Relaxed surfaces of AgS2Cs5 (P21/c)

Miller indices refer to the conventional cell with roughly a = 10.6 Å, b = 9.4 Å, c = 14.8 Å, beta = 90.1°. A slab's termination, or an adsorbate's site, needn't be the most stable one. Unless it was free, the lattice is the bulk crystal's, which may come from another functional.

A (010) slab (8 Ag, 40 Cs and 16 S atoms), relaxed in r2SCAN:
64
Lattice="10.7816 0 0 0.0088 14.6189 0 0 0 33.5196" pbc="T T F"
Cs 8.239 4.186 8.361
Cs 0.076 9.021 8.384
Cs 5.214 8.85 8.464
Cs 2.511 4.273 8.651
Cs 8.79 14.509 8.97
S 8.012 7.295 9.445
Ag 5.526 12.399 9.397
S 10.733 12.041 9.826
S 10.723 2.656 10.08
Cs 2.258 14.524 10.144
S 2.651 7.257 10.191
Ag 5.495 2.41 10.268
Cs 10.483 5.965 11.392
Cs 8.433 10.105 11.43
Cs 5.576 6.247 11.553
Cs 2.403 10.521 11.613
Cs 2.352 3.049 12.745
Cs 8.52 2.75 12.945
Cs 5.747 13.511 12.875
Cs 10.457 13.154 13.068
S 2.712 14.472 13.84
Cs 2.273 7.25 13.89
Ag 5.439 9.652 13.898
S 0.012 9.779 14.166
S 0.043 4.719 14.783
Cs 8.5 7.291 14.944
Ag 5.272 4.874 15.048
S 8.086 0.132 15.114
Cs 2.297 11.803 15.937
Cs 0.35 1.367 15.972
Cs 5.054 1.064 16.094
Cs 8.413 11.4 16.222
Cs 8.409 4.091 17.298
Cs 5.059 8.373 17.425
Cs 0.354 8.677 17.548
Cs 2.292 4.493 17.582
S 8.09 7.442 18.406
Ag 5.276 12.183 18.471
Cs 8.505 14.601 18.575
S 0.047 12.029 18.737
S 0.008 2.47 19.353
Ag 5.435 2.343 19.621
Cs 2.277 14.559 19.63
S 2.708 7.163 19.679
Cs 10.453 5.845 20.452
Cs 5.742 6.201 20.645
Cs 8.524 10.059 20.574
Cs 2.357 10.358 20.775
Cs 2.398 3.212 21.907
Cs 5.58 13.557 21.967
Cs 8.429 2.796 22.089
Cs 10.488 13.274 22.127
Ag 5.5 9.72 23.252
S 2.656 14.567 23.329
Cs 2.254 7.215 23.375
S 10.728 9.966 23.44
S 10.729 4.732 23.693
Ag 5.522 5.089 24.123
S 8.016 14.605 24.075
Cs 8.786 7.199 24.55
Cs 2.515 11.583 24.868
Cs 5.21 1.541 25.056
Cs 0.072 1.712 25.136
Cs 8.243 11.495 25.159

A (110) slab (8 Ag, 40 Cs and 16 S atoms), relaxed in r2SCAN:
64
Lattice="14.1356 0 0 0.0067 14.6189 0 0 0 29.8252" pbc="T T F"
Ag 4.395 4.744 8.322
Cs 0.423 4.333 8.455
S 11.652 2.684 8.597
Cs 8.249 2.709 8.847
Cs 10.683 5.886 8.849
Cs 3.785 0.844 8.894
Cs 2.51 8.18 9.767
Cs 13.241 0.156 9.876
Cs 9.453 13.192 10.009
S 13.496 6.979 10.295
Cs 6.944 7.357 10.281
S 6.517 0.141 10.383
Cs 12.566 10.193 10.707
Ag 2.06 12.177 10.736
S 9.155 9.893 11.266
Cs 5.98 11.442 11.283
S 8.703 4.849 11.706
Ag 1.621 2.293 11.793
Cs 11.858 3.293 11.886
Cs 5.276 4.138 11.994
Cs 10.929 7.248 12.638
S 4.284 7.478 12.578
S 11.334 14.48 12.698
Cs 8.28 1.545 12.837
Cs 1.109 6.113 12.938
Cs 4.532 0.048 13.156
Cs 0.148 13.5 13.86
Cs 7.148 8.675 14.034
Cs 9.664 11.862 14.046
Ag 13.427 9.683 14.395
Cs 3.209 10.054 14.469
S 6.109 11.991 14.677
S 5.721 2.623 15.148
Cs 8.622 4.56 15.356
Ag 12.539 4.931 15.43
Cs 2.167 2.751 15.779
Cs 4.683 5.939 15.792
Cs 11.682 1.113 15.966
Cs 7.299 14.565 16.669
Cs 10.722 8.501 16.887
Cs 3.551 13.069 16.988
S 0.497 0.134 17.127
S 7.547 7.135 17.247
Cs 0.902 7.365 17.187
Cs 6.555 10.476 17.831
Cs 14.108 11.321 17.939
Ag 10.21 12.321 18.033
S 3.127 9.764 18.119
Cs 5.851 3.172 18.542
S 2.676 4.721 18.559
Ag 9.771 2.437 19.089
Cs 13.4 4.421 19.118
S 5.314 14.473 19.442
Cs 4.887 7.256 19.544
S 12.47 7.634 19.53
Cs 2.378 1.422 19.816
Cs 12.726 14.457 19.949
Cs 9.321 6.433 20.058
Cs 8.046 13.769 20.931
Cs 1.148 8.728 20.976
Cs 3.582 11.904 20.979
S 0.179 11.929 21.228
Cs 11.408 10.28 21.37
Ag 7.435 9.869 21.503

A (101) slab (8 Ag, 40 Cs and 16 S atoms), relaxed in r2SCAN:
64
Lattice="9.1417 0 0 0 18.1595 0 0 0 33.3841" pbc="T T F"
Cs 5.534 15.687 8.518
Cs 8.198 1.548 8.607
Cs 7.412 7.108 8.801
Cs 5.705 10.589 9.023
Ag 4.157 0.812 9.444
Cs 0.838 13.058 9.492
S 9.048 9.921 9.762
S 4.142 13.355 10.187
S 8.362 4.208 10.307
Cs 4.89 4.504 10.584
Ag 8.482 16.583 10.739
Cs 1.468 6.997 10.964
S 4.885 7.894 10.958
Cs 2.725 10.555 11.889
Cs 2.916 15.938 12.002
Cs 1.478 2.444 12.215
Cs 7.499 9.56 12.698
Cs 6.24 13.776 12.842
Cs 6.311 1.176 12.865
Cs 7.586 5.052 13.461
Ag 0.674 13.192 13.803
S 4.216 3.787 13.885
Cs 4.015 7.234 14.192
S 0.606 7.601 14.388
S 5.156 16.484 14.55
Cs 8.62 16.787 14.879
S 8.82 2.055 15.174
Ag 5.06 10.983 15.305
Cs 3.09 0.928 15.6
Cs 1.68 4.763 16.134
Cs 1.562 10.181 16.283
Cs 3.105 14.586 16.518
Cs 6.036 3.573 16.866
Cs 7.58 7.978 17.101
Cs 7.462 13.397 17.25
Cs 6.052 17.231 17.784
Ag 4.082 7.176 18.079
S 0.322 16.105 18.21
Cs 0.522 1.372 18.505
S 3.986 1.675 18.834
S 8.536 10.558 18.996
Cs 5.127 10.925 19.192
S 4.926 14.372 19.499
Ag 8.467 4.967 19.581
Cs 1.556 13.107 19.923
Cs 2.902 4.384 20.542
Cs 2.831 16.983 20.519
Cs 1.642 8.599 20.686
Cs 7.663 15.716 21.169
Cs 6.226 2.221 21.382
Cs 6.417 7.605 21.495
S 4.257 10.265 22.427
Cs 7.674 11.163 22.42
Ag 0.66 1.577 22.645
Cs 4.251 13.656 22.8
S 0.78 13.952 23.077
S 4.999 4.805 23.198
S 0.094 8.238 23.622
Cs 8.304 5.101 23.892
Ag 4.985 17.347 23.94
Cs 3.436 7.571 24.361
Cs 1.729 11.052 24.583
Cs 0.943 16.611 24.777
Cs 3.608 2.472 24.866
